Relaxed structures: BaAg2F8

In BaAg2F8, one Ag atom in 6 was replaced by Cu, Zn or Au. All runs used one cell of 33 atoms, in which the atoms and the lattice relaxed.

BaAg2F8 (I422), relaxed in HSE06:
{"group": "I422", "cell": {"a": 5.828, "c": 11.963}, "sites": [["Ag", "4d", 0, 0.5, 0.25], ["Ba", "2a", 0, 0, 0], ["F", "16k", 0.1586, 0.3286, 0.8614]]}

BaAg2F8 (I422), relaxed in r2SCAN+rVV10:
{"group": "I422", "cell": {"a": 5.566, "c": 12.123}, "sites": [["Ag", "4d", 0, 0.5, 0.25], ["Ba", "2a", 0, 0, 0], ["F", "16k", 0.1743, 0.3239, 0.8602]]}

Cu substituting for Ag in BaAg2F8 (I422), 1 in 6, relaxed in HSE06:
33
Lattice="-2.9757 2.9408 5.9796 2.8614 -2.8642 5.8863 11.5785 5.7102 -0.0739" pbc="T T T"
F 2.252 0.687 1.26
F 4.908 1.822 1.574
F 6.75 3.825 1.631
F 9.765 4.78 1.678
Ag 2.913 0.039 2.918
Ag 5.743 2.866 2.932
Ag 8.686 5.779 2.893
F 1.757 1.232 3.862
F 7.619 1.025 4.061
F 7.675 6.845 4.111
F 4.66 1.989 4.234
F -1.082 2.177 4.177
F 6.661 3.833 4.29
F 12.461 3.784 4.261
F 9.512 4.858 4.339
F 3.607 4.837 4.433
F 3.532 -0.653 4.575
Ba 2.72 2.79 5.915
Ba 8.6 2.832 5.859
Ba -2.953 2.938 5.971
F 10.648 3.763 7.335
F 4.779 3.695 7.379
F 7.736 4.768 7.485
F 2.12 -0.975 7.636
F 9.591 6.76 7.581
F 3.77 0.882 7.654
F 6.783 1.885 7.659
F 1.153 1.845 7.955
Ag 5.663 2.874 8.849
Cu 2.828 0.048 8.868
Ag 8.577 5.78 8.862
F 3.634 0.966 10.116
F 7.495 4.871 10.14

Cu substituting for Ag in BaAg2F8 (I422), 1 in 6, relaxed in PBEsol:
33
Lattice="-2.9437 2.8885 5.9147 2.8081 -2.815 5.8122 11.3651 5.5662 -0.0963" pbc="T T T"
F 2.398 0.527 1.075
F 4.815 1.744 1.518
F 6.697 3.743 1.59
F 9.626 4.615 1.65
Ag 8.519 5.646 2.837
Ag 2.879 0.04 2.871
Ag 5.642 2.804 2.888
F 1.627 1.307 3.616
F 7.384 1.011 3.963
F -1.102 2.108 4.138
F 4.531 1.928 4.186
F 12.194 3.69 4.268
F 6.53 3.809 4.255
F 9.34 4.754 4.321
F 3.484 4.739 4.46
F 3.322 -0.485 4.667
Ba 2.599 2.659 5.838
Ba 8.415 2.729 5.772
Ba -2.904 2.883 5.908
F 4.685 3.573 7.208
F 10.46 3.679 7.167
F 7.566 4.67 7.318
F 2.046 -0.979 7.505
F 3.761 0.84 7.536
F 9.464 6.649 7.519
F 6.695 1.763 7.604
F 1.24 1.716 8.046
Ag 5.519 2.781 8.74
Cu 2.768 0.039 8.752
Ag 8.386 5.646 8.751
F 10.275 3.917 9.837
F 3.542 0.993 10.013
F 7.265 4.692 9.982

Cu substituting for Ag in BaAg2F8 (I422), 1 in 6, relaxed in r2SCAN:
33
Lattice="-2.9439 2.8549 5.9742 2.7998 -2.8079 5.8789 11.2783 5.4555 -0.1185" pbc="T T T"
F 4.813 1.706 1.528
F 6.71 3.696 1.648
F 9.593 4.498 1.696
Ag 8.452 5.548 2.84
Ag 2.873 0.022 2.894
Ag 5.609 2.765 2.919
F 1.554 1.295 3.504
F 7.271 0.97 3.939
F -1.116 2.062 4.148
F 4.456 1.892 4.188
F 12.075 3.595 4.332
F 6.463 3.774 4.307
F 9.244 4.68 4.36
F 3.39 4.68 4.519
F 3.196 -0.401 4.754
Ba 8.339 2.615 5.824
Ba 2.514 2.543 5.892
Ba -2.889 2.836 5.97
F -0.429 3.257 7.006
F 10.425 3.578 7.204
F 4.659 3.458 7.252
F 7.513 4.582 7.37
F 2.013 -0.989 7.58
F 3.763 0.783 7.628
F 9.425 6.547 7.646
F 6.671 1.663 7.736
F 1.288 1.645 8.262
Cu 2.747 0.003 8.836
Ag 5.451 2.693 8.824
Ag 8.305 5.533 8.838
F 10.163 3.844 9.865
F 7.152 4.557 10.027
F 3.508 0.957 10.099

Cu substituting for Ag in BaAg2F8 (I422), 1 in 6, relaxed in r2SCAN+rVV10:
33
Lattice="-2.9299 2.8178 5.934 2.7706 -2.7821 5.8367 11.1427 5.3437 -0.1387" pbc="T T T"
F 4.761 1.668 1.483
F 6.679 3.626 1.616
F 9.484 4.397 1.67
Ag 8.339 5.45 2.807
Ag 2.851 0.01 2.865
Ag 5.553 2.719 2.879
F 1.479 1.252 3.415
F 7.145 0.924 3.898
F 4.388 1.852 4.138
F -1.126 2.015 4.115
F 11.917 3.523 4.318
F 6.385 3.743 4.268
F 9.14 4.59 4.327
F 3.33 4.599 4.504
F 3.129 -0.364 4.748
Ba 2.449 2.449 5.839
Ba 8.221 2.535 5.774
Ba -2.865 2.798 5.939
F -0.385 3.161 6.913
F 10.29 3.519 7.133
F 4.589 3.385 7.177
F 7.388 4.496 7.295
F 1.936 -0.972 7.498
F 3.748 0.727 7.554
F 9.325 6.428 7.598
F 6.591 1.586 7.685
F 1.316 1.612 8.253
Cu 2.706 -0.019 8.76
Ag 5.363 2.62 8.758
Ag 8.181 5.426 8.774
F 10.002 3.76 9.784
F 7.025 4.437 9.945
F 3.469 0.931 10.024

Zn substituting for Ag in BaAg2F8 (I422), 1 in 6, spin-polarized, relaxed in HSE06:
{"group": "F222", "cell": {"a": 8.236, "b": 11.961, "c": 24.591}, "sites": [["Ag", "4c", 0.25, 0.25, 0.25], ["Ag", "8h", 0.25, 0.25, 0.0836], ["Ag", "8h", 0.25, 0.25, 0.5841], ["Ba", "4a", 0, 0, 0], ["Ba", "8g", 0, 0, 0.3325], ["F", "16k", 0.0839, 0.1393, 0.2513], ["F", "16k", 0.0842, 0.139, 0.5859], ["F", "16k", 0.0857, 0.1379, 0.918], ["F", "16k", 0.2326, 0.1441, 0.6974], ["F", "16k", 0.2433, 0.1386, 0.0283], ["F", "16k", 0.2442, 0.1385, 0.3611], ["Zn", "4d", 0.25, 0.25, 0.75]]}

Zn substituting for Ag in BaAg2F8 (I422), 1 in 6, spin-polarized, relaxed in PBEsol:
{"group": "F222", "cell": {"a": 8.063, "b": 11.897, "c": 24.14}, "sites": [["Ag", "4d", 0.25, 0.25, 0.75], ["Ag", "8h", 0.25, 0.25, 0.0843], ["Ag", "8h", 0.25, 0.25, 0.5837], ["Ba", "4b", 0, 0, 0.5], ["Ba", "8g", 0, 0, 0.1676], ["F", "16k", 0.0779, 0.1388, 0.7505], ["F", "16k", 0.0785, 0.1384, 0.0853], ["F", "16k", 0.0815, 0.1363, 0.417], ["F", "16k", 0.2358, 0.1429, 0.196], ["F", "16k", 0.2456, 0.1375, 0.5268], ["F", "16k", 0.2467, 0.1374, 0.8594], ["Zn", "4c", 0.25, 0.25, 0.25]]}

Zn substituting for Ag in BaAg2F8 (I422), 1 in 6, spin-polarized, relaxed in r2SCAN:
{"group": "F222", "cell": {"a": 7.959, "b": 12.132, "c": 23.831}, "sites": [["Ag", "4d", 0.25, 0.25, 0.75], ["Ag", "8h", 0.25, 0.25, 0.0846], ["Ag", "8h", 0.25, 0.25, 0.5837], ["Ba", "4b", 0, 0, 0.5], ["Ba", "8g", 0, 0, 0.1678], ["F", "16k", 0.0747, 0.1412, 0.7501], ["F", "16k", 0.0749, 0.141, 0.0852], ["F", "16k", 0.0794, 0.138, 0.4164], ["F", "16k", 0.2399, 0.1452, 0.1953], ["F", "16k", 0.2468, 0.1398, 0.5258], ["F", "16k", 0.248, 0.1396, 0.8585], ["Zn", "4c", 0.25, 0.25, 0.25]]}

Zn substituting for Ag in BaAg2F8 (I422), 1 in 6, spin-polarized, relaxed in r2SCAN+rVV10:
{"group": "F222", "cell": {"a": 7.835, "b": 12.116, "c": 23.464}, "sites": [["Ag", "4d", 0.25, 0.25, 0.75], ["Ag", "8h", 0.25, 0.25, 0.0847], ["Ag", "8h", 0.25, 0.25, 0.5837], ["Ba", "4b", 0, 0, 0.5], ["Ba", "8g", 0, 0, 0.1679], ["F", "16k", 0.0712, 0.1417, 0.7495], ["F", "16k", 0.0725, 0.1407, 0.0846], ["F", "16k", 0.0762, 0.1382, 0.4156], ["F", "16k", 0.2434, 0.1452, 0.1943], ["F", "16k", 0.249, 0.1399, 0.5248], ["F", "16k", 0.2498, 0.1397, 0.8575], ["Zn", "4c", 0.25, 0.25, 0.25]]}

Au substituting for Ag in BaAg2F8 (I422), 1 in 6, relaxed in HSE06:
{"group": "F222", "cell": {"a": 8.309, "b": 11.93, "c": 24.766}, "sites": [["Ag", "4d", 0.25, 0.25, 0.75], ["Ag", "8h", 0.25, 0.25, 0.0832], ["Ag", "8h", 0.25, 0.25, 0.5832], ["Au", "4c", 0.25, 0.25, 0.25], ["Ba", "4b", 0, 0, 0.5], ["Ba", "8g", 0, 0, 0.1665], ["F", "16k", 0.085, 0.1392, 0.0855], ["F", "16k", 0.0872, 0.1376, 0.4189], ["F", "16k", 0.0877, 0.1373, 0.7524], ["F", "16k", 0.243, 0.1383, 0.5283], ["F", "16k", 0.2434, 0.1382, 0.862], ["F", "16k", 0.2452, 0.1373, 0.1946]]}

Au substituting for Ag in BaAg2F8 (I422), 1 in 6, relaxed in PBEsol:
{"group": "F222", "cell": {"a": 8.167, "b": 11.853, "c": 24.325}, "sites": [["Ag", "4d", 0.25, 0.25, 0.75], ["Ag", "8h", 0.25, 0.25, 0.083], ["Ag", "8h", 0.25, 0.25, 0.5831], ["Au", "4c", 0.25, 0.25, 0.25], ["Ba", "4b", 0, 0, 0.5], ["Ba", "8g", 0, 0, 0.1665], ["F", "16k", 0.0813, 0.1375, 0.4184], ["F", "16k", 0.082, 0.1369, 0.0846], ["F", "16k", 0.0838, 0.1358, 0.7516], ["F", "16k", 0.2452, 0.1369, 0.8606], ["F", "16k", 0.2455, 0.137, 0.5267], ["F", "16k", 0.2472, 0.1364, 0.1931]]}

Au substituting for Ag in BaAg2F8 (I422), 1 in 6, relaxed in r2SCAN:
{"group": "F222", "cell": {"a": 8.069, "b": 12.101, "c": 24.032}, "sites": [["Ag", "4d", 0.25, 0.25, 0.75], ["Ag", "8h", 0.25, 0.25, 0.0829], ["Ag", "8h", 0.25, 0.25, 0.5831], ["Au", "4c", 0.25, 0.25, 0.25], ["Ba", "4b", 0, 0, 0.5], ["Ba", "8g", 0, 0, 0.1665], ["F", "16k", 0.0778, 0.1403, 0.418], ["F", "16k", 0.0799, 0.1389, 0.0841], ["F", "16k", 0.0815, 0.1379, 0.7511], ["F", "16k", 0.2462, 0.1393, 0.8597], ["F", "16k", 0.2468, 0.1393, 0.5258], ["F", "16k", 0.248, 0.1387, 0.1923]]}

Au substituting for Ag in BaAg2F8 (I422), 1 in 6, relaxed in r2SCAN+rVV10:
{"group": "F222", "cell": {"a": 7.942, "b": 12.093, "c": 23.638}, "sites": [["Ag", "4d", 0.25, 0.25, 0.75], ["Ag", "8h", 0.25, 0.25, 0.0827], ["Ag", "8h", 0.25, 0.25, 0.583], ["Au", "4c", 0.25, 0.25, 0.25], ["Ba", "4b", 0, 0, 0.5], ["Ba", "8g", 0, 0, 0.1666], ["F", "16k", 0.0726, 0.142, 0.4176], ["F", "16k", 0.079, 0.1378, 0.7503], ["F", "16k", 0.0794, 0.1375, 0.0832], ["F", "16k", 0.2475, 0.1395, 0.8588], ["F", "16k", 0.2495, 0.1393, 0.5248], ["F", "16k", 0.2499, 0.1388, 0.1913]]}
